Relaxed structures from a DFT study of these cases:
- rutile TiO2 with 2 Gd for Ti and 1 O vacancy in 12 formula units; lowest arrangement found, stress-free
- anatase TiO2 with 2 Gd for Ti and 1 O vacancy in 12 formula units; lowest arrangement found, stress-free
- α-PbO2-type TiO2 with 2 Gd for Ti and 1 O vacancy in 12 formula units; lowest arrangement found, stress-free

They can include metastable forms, forms that only their symmetry keeps from distorting, and reference structures, such as a clean host or a free molecule. Many lattices were held, and may come from another functional. Learned potentials proposed many of the starting structures, and made any amorphous part.

A crystal, started in the rutile structure (Gd2Ti10O23), loosely relaxed in PBEsol with the lattice free:
{"group": "Pm", "cell": {"a": 6.971, "b": 6.376, "c": 9.236, "beta": 90.68}, "sites": [["Gd", "1a", 0.4924, 0, 0.831], ["Gd", "1b", 0.0325, 0.5, 0.8354], ["O", "1a", 0.1706, 0, 0.8306], ["O", "1a", 0.194, 0, 0.1622], ["O", "1a", 0.1963, 0, 0.4883], ["O", "1a", 0.8138, 0, 0.1717], ["O", "1a", 0.814, 0, 0.4925], ["O", "1a", 0.8207, 0, 0.8365], ["O", "1b", 0.3206, 0.5, 0.4907], ["O", "1b", 0.3511, 0.5, 0.8281], ["O", "1b", 0.675, 0.5, 0.1747], ["O", "1b", 0.6994, 0.5, 0.4964], ["O", "1b", 0.7015, 0.5, 0.8256], ["O", "2c", 0.0063, 0.3079, 0.3301], ["O", "2c", 0.0144, 0.2949, 0.6369], ["O", "2c", 0.4874, 0.2011, 0.327], ["O", "2c", 0.4888, 0.2193, 0.0262], ["O", "2c", 0.4993, 0.2068, 0.6357], ["O", "2c", 0.9987, 0.3015, 0.0328], ["Ti", "1a", 0.4485, 0, 0.1717], ["Ti", "1a", 0.4527, 0, 0.4885], ["Ti", "1a", 0.9691, 0, 0.3442], ["Ti", "1a", 0.9785, 0, 0.016], ["Ti", "1a", 0.9943, 0, 0.6769], ["Ti", "1b", 0.0539, 0.5, 0.4914], ["Ti", "1b", 0.5161, 0.5, 0.6634], ["Ti", "1b", 0.5321, 0.5, 0.3563], ["Ti", "1b", 0.5404, 0.5, 0.9788], ["Ti", "1b", 0.9375, 0.5, 0.1776]]}

A crystal, started in the rutile structure (Gd2Ti10O23), loosely relaxed in PBEsol with the lattice free:
{"group": "Pm", "cell": {"a": 6.984, "b": 6.384, "c": 9.247, "beta": 90.33}, "sites": [["Gd", "1a", 0.4763, 0, 0.8359], ["Gd", "1b", 0.0175, 0.5, 0.8335], ["O", "1a", 0.1546, 0, 0.8282], ["O", "1a", 0.1902, 0, 0.1786], ["O", "1a", 0.1926, 0, 0.4971], ["O", "1a", 0.7956, 0, 0.8549], ["O", "1a", 0.8083, 0, 0.488], ["O", "1a", 0.8086, 0, 0.1757], ["O", "1b", 0.3195, 0.5, 0.4967], ["O", "1b", 0.3394, 0.5, 0.8272], ["O", "1b", 0.6694, 0.5, 0.1745], ["O", "1b", 0.6889, 0.5, 0.8328], ["O", "1b", 0.6965, 0.5, 0.4958], ["O", "2c", 0.0001, 0.3003, 0.6351], ["O", "2c", 0.0042, 0.3087, 0.3288], ["O", "2c", 0.4719, 0.2202, 0.0324], ["O", "2c", 0.4937, 0.1989, 0.3335], ["O", "2c", 0.5107, 0.2054, 0.6397], ["O", "2c", 0.9938, 0.2993, 0.0324], ["Ti", "1a", 0.0304, 0, 0.6395], ["Ti", "1a", 0.4453, 0, 0.18], ["Ti", "1a", 0.5448, 0, 0.4928], ["Ti", "1a", 0.9665, 0, 0.9937], ["Ti", "1a", 0.9834, 0, 0.3179], ["Ti", "1b", 0.049, 0.5, 0.4915], ["Ti", "1b", 0.5069, 0.5, 0.667], ["Ti", "1b", 0.5263, 0.5, 0.9839], ["Ti", "1b", 0.5294, 0.5, 0.3594], ["Ti", "1b", 0.9325, 0.5, 0.175]]}

A crystal, started in the rutile structure (Gd2Ti10O23), loosely relaxed in PBEsol with the lattice free:
{"group": "Pm", "cell": {"a": 6.944, "b": 6.376, "c": 9.26, "beta": 90.26}, "sites": [["Gd", "1a", 0.9803, 0, 0.497], ["Gd", "1b", 0.4981, 0.5, 0.5003], ["O", "1a", 0.3001, 0, 0.8417], ["O", "1a", 0.3099, 0, 0.5021], ["O", "1a", 0.3314, 0, 0.1622], ["O", "1a", 0.6603, 0, 0.5103], ["O", "1a", 0.6819, 0, 0.8392], ["O", "1b", 0.1733, 0.5, 0.4954], ["O", "1b", 0.1974, 0.5, 0.8508], ["O", "1b", 0.2234, 0.5, 0.181], ["O", "1b", 0.8115, 0.5, 0.8394], ["O", "1b", 0.8177, 0.5, 0.5104], ["O", "1b", 0.8178, 0.5, 0.1562], ["O", "2c", 0.487, 0.2939, 0.6971], ["O", "2c", 0.5106, 0.3002, 0.0046], ["O", "2c", 0.5323, 0.2791, 0.3057], ["O", "2c", 0.9942, 0.2042, 0.6963], ["O", "2c", 0.9973, 0.1924, 0.0034], ["O", "2c", 0.998, 0.1983, 0.2983], ["Ti", "1a", 0.0663, 0, 0.1572], ["Ti", "1a", 0.4705, 0, 0.9769], ["Ti", "1a", 0.4756, 0, 0.3521], ["Ti", "1a", 0.4946, 0, 0.6693], ["Ti", "1a", 0.9545, 0, 0.8411], ["Ti", "1b", 0.0417, 0.5, 0.3092], ["Ti", "1b", 0.4559, 0.5, 0.8452], ["Ti", "1b", 0.5505, 0.5, 0.1584], ["Ti", "1b", 0.9786, 0.5, 0.9809], ["Ti", "1b", 0.9845, 0.5, 0.6547]]}

A crystal, started in the rutile structure (2 Gd, 23 O and 10 Ti atoms), relaxed in PBEsol with the lattice free:
35
Lattice="4.4656 4.4817 0.0081 4.8737 -4.8916 0.0016 -0.0102 -0.0061 -9.2661" pbc="T T T"
Ti 4.799 -4.76 -9.218
Ti 4.921 -0.447 -9.094
O 4.963 3.438 -7.821
O 3.964 -3.931 -7.697
Gd 2.415 -2.191 -7.724
O 5.721 -1.236 -7.656
O 3.803 0.283 -7.71
Gd 2.703 2.224 -7.75
Ti 4.822 -0.357 -6.184
Ti 4.738 -4.693 -6.05
O 5.947 1.116 -5.994
O 1.45 1.235 -6.031
O 3.388 -1.572 -5.847
O 3.173 3.153 -5.809
O 5.654 -1.223 -4.595
O 0.948 -0.944 -4.63
O 3.799 0.671 -4.598
Ti 2.457 1.953 -4.573
Ti 6.621 2.252 -4.558
O 3.982 -3.957 -4.548
Ti 4.79 -0.376 -3.34
O 3.23 -1.48 -3.069
O 1.427 1.294 -3.059
Ti 9.168 -0.285 -2.981
O 5.917 1.179 -3.043
O 3.109 3.054 -3.044
O 3.967 -3.896 -1.614
Ti 6.768 -2.383 -1.641
O 5.494 -1.08 -1.649
Ti 6.646 2.277 -1.615
O 5.377 3.549 -1.56
O 7.9 -1.596 -0.381
O 3.372 -1.426 -0.34
O 5.839 1.119 -0.2
O 1.397 1.333 -0.202

A crystal, started in the rutile structure (2 Gd, 23 O and 10 Ti atoms), relaxed in r2SCAN+rVV10 with the lattice free:
35
Lattice="4.4667 4.4844 0.0081 4.8437 -4.8634 0.0073 -0.0157 -0.0008 -9.2985" pbc="T T T"
Ti 4.759 -4.722 -9.255
Ti 4.902 -0.424 -9.127
Gd 2.702 2.222 -7.776
O 4.952 3.469 -7.835
O 3.93 -3.892 -7.728
Gd 2.404 -2.143 -7.745
O 5.701 -1.213 -7.686
O 3.773 0.272 -7.72
Ti 4.815 -0.345 -6.196
Ti 4.699 -4.657 -6.073
O 5.933 1.13 -6.021
O 1.431 1.245 -6.049
O 3.388 -1.569 -5.857
O 3.161 3.166 -5.835
O 3.935 -3.925 -4.552
O 5.645 -1.206 -4.591
O 0.941 -0.939 -4.646
O 3.783 0.686 -4.619
Ti 2.441 1.974 -4.592
Ti 6.619 2.256 -4.574
Ti 4.768 -0.356 -3.342
O 3.213 -1.462 -3.077
O 5.895 1.198 -3.052
O 1.423 1.295 -3.07
O 3.12 3.048 -3.054
Ti 9.137 -0.251 -2.994
O 5.487 -1.063 -1.652
O 3.922 -3.863 -1.62
Ti 6.759 -2.365 -1.641
Ti 6.643 2.282 -1.619
O 5.373 3.557 -1.562
O 7.88 -1.575 -0.372
O 3.358 -1.403 -0.346
O 5.808 1.144 -0.189
O 1.399 1.328 -0.208

A crystal, started in the rutile structure (2 Gd, 23 O and 10 Ti atoms), relaxed in LDA with the lattice free:
35
Lattice="4.4275 4.4466 0.0026 4.7608 -4.7822 0.0367 -0.0379 0.0328 -9.2061" pbc="T T T"
Ti 4.852 -0.387 -9.004
O 3.828 -3.728 -7.671
Gd 2.709 2.229 -7.711
O 4.81 3.491 -7.685
Gd 2.33 -1.978 -7.629
O 5.654 -1.154 -7.567
O 3.67 0.24 -7.612
Ti 4.589 -4.538 -6.146
Ti 4.753 -0.307 -6.105
O 1.399 1.232 -6.013
O 5.841 1.182 -5.96
O 7.874 -1.603 -5.732
O 3.336 -1.522 -5.743
O 3.735 0.708 -4.56
Ti 2.389 1.995 -4.56
O 5.575 -1.177 -4.529
O 0.907 -0.914 -4.506
O 8.24 0.608 -4.493
Ti 6.55 2.227 -4.493
Ti 4.687 -0.325 -3.289
Ti 9.02 -0.225 -3.083
O 1.387 1.294 -3.053
O 3.17 -1.433 -3.007
O 5.822 1.198 -2.982
O 3.086 3.027 -3.025
O 3.848 -3.787 -1.575
Ti 6.651 -2.322 -1.601
O 5.407 -1.005 -1.606
Ti 6.574 2.269 -1.56
O 5.317 3.55 -1.492
O 7.776 -1.531 -0.357
O 3.335 -1.392 -0.322
O 1.421 1.314 -0.204
Ti 4.646 -4.584 -0.075
O 5.728 1.17 -0.123

A crystal, started in the columbite structure (2 Gd, 23 O and 10 Ti atoms), loosely relaxed in PBEsol with the lattice free:
35
Lattice="4.7334 0.0373 -4.9468 4.7743 5.5154 -0.004 4.6119 -5.385 4.8758" pbc="T T T"
Ti 4.845 1.085 -3.664
Gd 7.017 4.111 -3.584
O 5.76 -0.587 -2.854
O 5.918 2.249 -2.658
O 8.173 -2.037 -2.178
O 3.512 0.494 -2.204
O 8.375 0.759 -2.13
O 8.283 3.347 -1.893
Ti 9.381 -0.917 -1.32
Gd 11.942 1.59 -1.347
Ti 4.661 -0.969 -1.214
Ti 7.13 1.76 -1.176
Ti 4.607 3.98 -1.066
O 10.554 -2.039 -0.568
O 5.926 -2.145 -0.405
O 5.782 0.685 -0.401
O 6.222 3.438 -0.39
O 10.514 0.453 -0.158
O 13.102 -0.187 -0.076
O 1.315 0.799 -0.134
O 3.654 2.373 0.185
O 8.221 -0.546 0.282
O 3.668 -0.592 0.405
O 8.187 -3.187 0.493
O 8.063 2.091 0.533
Ti 7.01 -1.663 1.076
Ti 9.487 1.103 1.13
Ti 2.348 -1.637 1.25
Ti 4.754 1.106 1.191
O 5.904 2.253 1.916
O 5.887 -3.331 2.023
O 5.87 -0.426 2.143
O 9.752 -0.246 2.422
O 7.886 -2.06 2.749
Ti 6.962 -3.623 3.632

A crystal, started in the columbite structure (Gd2Ti10O23), loosely relaxed in PBEsol with the lattice free:
{"group": "P-1", "cell": {"a": 6.828, "b": 6.979, "c": 8.817, "alpha": 95.58, "beta": 90.36, "gamma": 115.66}, "sites": [["Gd", "2i", 0.2678, 0.2414, 0.9951], ["O", "1d", 0.5, 0, 0], ["O", "2i", 0.0702, 0.8529, 0.9309], ["O", "2i", 0.0766, 0.4662, 0.3422], ["O", "2i", 0.1064, 0.8625, 0.4783], ["O", "2i", 0.1453, 0.1349, 0.7494], ["O", "2i", 0.163, 0.484, 0.8964], ["O", "2i", 0.217, 0.8217, 0.2114], ["O", "2i", 0.2612, 0.2194, 0.2903], ["O", "2i", 0.3386, 0.4633, 0.5872], ["O", "2i", 0.3439, 0.8427, 0.7239], ["O", "2i", 0.4254, 0.5777, 0.1389], ["O", "2i", 0.4822, 0.8222, 0.4356], ["Ti", "2i", 0.0768, 0.3539, 0.6811], ["Ti", "2i", 0.0788, 0.8501, 0.6847], ["Ti", "2i", 0.2433, 0.7495, 0.0125], ["Ti", "2i", 0.3887, 0.5415, 0.3452], ["Ti", "2i", 0.3947, 0.0506, 0.3636]]}

A crystal, started in the columbite structure (2 Gd, 23 O and 10 Ti atoms), relaxed in PBEsol with the lattice free:
35
Lattice="4.5295 -0.0956 -4.9242 4.5404 5.5119 0.117 4.878 -5.6862 5.1389" pbc="T T T"
Ti 4.353 0.975 -3.739
Ti 6.808 3.566 -3.716
O 5.585 -0.839 -2.923
O 5.724 2.075 -2.789
O 3.436 0.688 -2.029
O 7.917 3.215 -2.046
O 8.091 -2.215 -1.822
O 8.156 0.489 -1.795
Ti 6.811 1.621 -1.363
Ti 4.665 -1.221 -1.11
Ti 9.317 -1.057 -0.998
Ti 11.679 1.565 -0.958
Gd 4.643 4.211 -0.884
O 5.695 0.329 -0.628
O 1.039 0.765 -0.286
O 5.848 -2.29 -0.244
O 10.512 -2.197 -0.127
O 10.315 0.535 -0.124
O 6.232 2.796 0.058
O 3.332 2.452 0.167
O 3.588 -0.895 0.412
O 8.11 -3.535 0.575
O 8.217 -0.706 0.664
O 12.757 -0.717 0.906
Gd 4.744 1.061 1.224
Ti 6.946 -1.923 1.432
Ti 2.412 -1.797 1.576
Ti 9.519 0.443 1.659
O 5.951 -3.593 2.197
O 10.492 -0.875 2.331
O 5.789 -0.773 2.288
O 6.235 2.085 2.429
O 7.949 -2.302 2.926
O 8.334 0.513 3.152
Ti 7.064 -3.849 3.773

A crystal, started in the columbite structure (2 Gd, 23 O and 10 Ti atoms), loosely relaxed in r2SCAN+rVV10 with the lattice free:
35
Lattice="4.5293 -0.0801 -4.934 4.5535 5.5209 0.1119 4.8615 -5.6753 5.1519" pbc="T T T"
Ti 4.36 0.985 -3.737
Ti 6.824 3.596 -3.724
O 5.584 -0.812 -2.926
O 5.721 2.102 -2.788
O 7.93 3.227 -2.066
O 3.437 0.684 -2.03
O 8.091 -2.197 -1.829
O 8.147 0.499 -1.804
Ti 6.808 1.627 -1.363
Ti 4.653 -1.2 -1.116
Ti 9.316 -1.039 -0.998
Ti 11.677 1.596 -0.961
Gd 4.658 4.218 -0.907
O 5.694 0.345 -0.622
O 1.046 0.764 -0.284
O 5.837 -2.272 -0.245
O 10.504 -2.182 -0.13
O 10.31 0.557 -0.131
O 6.253 2.812 0.056
O 3.334 2.454 0.164
O 3.58 -0.878 0.411
O 8.1 -3.518 0.577
O 8.207 -0.678 0.662
O 12.755 -0.686 0.895
Gd 4.746 1.079 1.238
Ti 6.944 -1.905 1.433
Ti 2.415 -1.787 1.579
Ti 9.512 0.482 1.654
O 5.932 -3.576 2.209
O 5.79 -0.761 2.297
O 10.49 -0.836 2.324
O 6.239 2.11 2.435
O 7.945 -2.297 2.924
O 8.327 0.529 3.154
Ti 7.046 -3.833 3.792

A crystal, started in the columbite structure (2 Gd, 23 O and 10 Ti atoms), loosely relaxed in LDA with the lattice free:
35
Lattice="4.4936 -0.0824 -4.8896 4.5205 5.4564 0.1173 4.8165 -5.5947 5.0952" pbc="T T T"
Ti 4.331 0.959 -3.691
Ti 6.756 3.536 -3.697
O 5.52 -0.78 -2.912
O 5.676 2.076 -2.755
O 3.423 0.649 -1.995
O 7.875 3.188 -2.042
O 8.023 -2.17 -1.816
O 8.091 0.488 -1.795
Ti 6.766 1.626 -1.346
Ti 4.603 -1.173 -1.121
Ti 9.235 -1.008 -1.004
Ti 11.581 1.588 -0.941
Gd 4.609 4.171 -0.886
O 5.659 0.346 -0.624
O 5.799 -2.238 -0.253
O 1.032 0.753 -0.278
O 10.423 -2.158 -0.14
O 10.224 0.561 -0.129
O 6.204 2.79 0.066
O 3.319 2.425 0.156
O 3.557 -0.862 0.408
O 8.029 -3.459 0.57
O 8.142 -0.661 0.649
O 12.636 -0.662 0.89
Gd 4.72 1.071 1.219
Ti 6.884 -1.882 1.397
Ti 2.389 -1.748 1.568
Ti 9.426 0.479 1.642
O 5.883 -3.523 2.176
O 10.404 -0.825 2.307
O 5.741 -0.741 2.271
O 6.183 2.1 2.417
O 7.879 -2.264 2.893
O 8.264 0.522 3.134
Ti 6.984 -3.777 3.745
